Relaxed point defects in Zn2S2Se5Sb6Te4 (P-3m1)

Each is one defect in a periodic cell, named by the atoms that it adds and removes. Nearby atoms may have rearranged, and its site needn't be the most stable one. Unless it was free, the lattice is the bulk crystal's, which may come from another functional.

One Zn vacancy (S14Sb42Se35Te28Zn13), relaxed in r2SCAN+rVV10:
132
Lattice="-10.2193 -3.5401 0 8.1754 -7.0801 0 0 0 36.2688" pbc="T T T"
Zn 1.901 -8.257 0.889
Zn -8.126 -4.62 0.902
S -0.197 -9.341 1.239
Zn 3.947 -4.785 1.15
Zn -4.123 -4.682 1.153
S 1.841 -5.857 1.363
S -4.208 -2.331 1.413
S -0.052 -2.23 1.357
S 5.919 -5.982 1.527
S -6.171 -5.909 1.465
S -2.063 -5.705 1.529
Zn -0.098 -4.538 1.75
Zn -2.186 -1.189 1.764
Se 1.969 -8.25 4.332
Se -2.076 -8.248 4.302
Se -8.188 -4.643 4.332
Se -4.118 -4.688 4.376
Se -0.018 -4.659 4.406
Se 4.027 -4.684 4.373
Se -2.09 -1.186 4.406
Sb -2.015 -10.546 5.832
Sb -0.054 -7.126 5.829
Sb -6.167 -3.506 5.841
Sb -4.101 -7.061 5.857
Sb 4.003 -7.02 5.875
Sb -2.116 -3.517 5.898
Sb 2.039 -3.497 5.877
Se -0.051 -9.4 7.671
Se -6.153 -5.872 7.714
Se -2.096 -5.889 7.72
Se 2.01 -5.862 7.678
Se 6.077 -5.877 7.7
Se -4.122 -2.322 7.718
Se -0.033 -2.325 7.746
Sb -4.122 -4.693 9.544
Sb -0.046 -4.673 9.544
Sb 4.058 -4.693 9.516
Sb -2.073 -1.154 9.532
Sb -2.089 -8.228 9.564
Sb 2.014 -8.229 9.599
Sb -8.22 -4.704 9.561
Te -4.132 -7.054 11.334
Te 8.135 -7.056 11.342
Te -0.044 -7.049 11.345
Te 4.052 -7.045 11.337
Te -6.161 -3.512 11.35
Te -2.076 -3.511 11.331
Te 2.008 -3.511 11.326
Te -0.005 -9.436 14.506
Te -6.136 -5.895 14.506
Te -2.049 -5.895 14.506
Te 2.038 -5.894 14.505
Te 6.127 -5.895 14.506
Te -4.091 -2.355 14.505
Te -0.004 -2.355 14.507
Sb -2.047 -8.255 16.283
Sb 2.039 -8.256 16.282
Sb -8.18 -4.715 16.284
Sb -4.092 -4.715 16.283
Sb -0.004 -4.715 16.283
Sb 4.084 -4.716 16.283
Sb -2.048 -1.176 16.283
Se -2.046 -10.617 18.115
Se -4.09 -7.076 18.113
Se -0.002 -7.077 18.114
Se 4.085 -7.077 18.115
Se -6.133 -3.536 18.114
Se -2.046 -3.537 18.116
Se 2.041 -3.537 18.116
Sb -0.001 -9.437 19.955
Sb -6.132 -5.897 19.954
Sb -2.045 -5.898 19.956
Sb 2.043 -5.897 19.955
Sb 6.131 -5.898 19.954
Sb -4.089 -2.357 19.958
Sb -0.001 -2.358 19.957
Te -2.044 -8.26 21.729
Te 2.043 -8.258 21.731
Te -8.174 -4.718 21.73
Te -4.088 -4.72 21.731
Te 0 -4.718 21.731
Te 4.088 -4.717 21.728
Te -2.044 -1.176 21.731
Te -4.054 -7.109 24.901
Te 0.033 -7.105 24.897
Te 4.119 -7.094 24.898
Te -10.177 -3.562 24.906
Te -6.094 -3.562 24.904
Te -2.012 -3.558 24.88
Te 2.082 -3.561 24.902
Sb 0.028 -9.457 26.705
Sb -6.115 -5.917 26.704
Sb -2.002 -5.935 26.668
Sb 2.095 -5.929 26.702
Sb 6.168 -5.903 26.694
Sb -4.059 -2.388 26.673
Sb 0.04 -2.377 26.669
Se -1.997 -8.27 28.483
Se 2.097 -8.274 28.531
Se 4.116 -4.762 28.5
Se -8.144 -4.749 28.488
Se -4.056 -4.722 28.534
Se 0.032 -4.752 28.554
Se -2.001 -1.215 28.564
Sb -4.017 -7.126 30.403
Sb 4.09 -7.104 30.374
Sb 0.024 -7.038 30.395
Sb -6.035 -3.599 30.373
Sb -2.016 -3.549 30.371
Sb 2.085 -3.541 30.36
Sb -0.021 -0.045 30.393
Se 0.046 -2.359 31.85
Se 0.033 -9.465 31.888
Se -2.024 -5.961 31.9
Se -6.054 -5.94 31.871
Se 2.075 -5.897 31.863
Se 6.187 -5.909 31.9
Se -4.071 -2.401 31.862
Zn 0.352 -9.65 34.418
S 0.011 -4.647 34.508
S -2.01 -1.269 34.537
S 2.215 -8.243 34.789
S -8.034 -4.895 34.796
S 4.095 -4.828 34.88
S -4.022 -4.747 34.88
Zn 1.915 -5.791 35.214
Zn -3.946 -2.368 35.238
Zn -0.06 -2.399 35.232
Zn -6.012 -6.029 35.275
Zn 5.791 -6.361 35.562
Zn -1.848 -5.425 35.556
S -1.252 -8.763 35.779
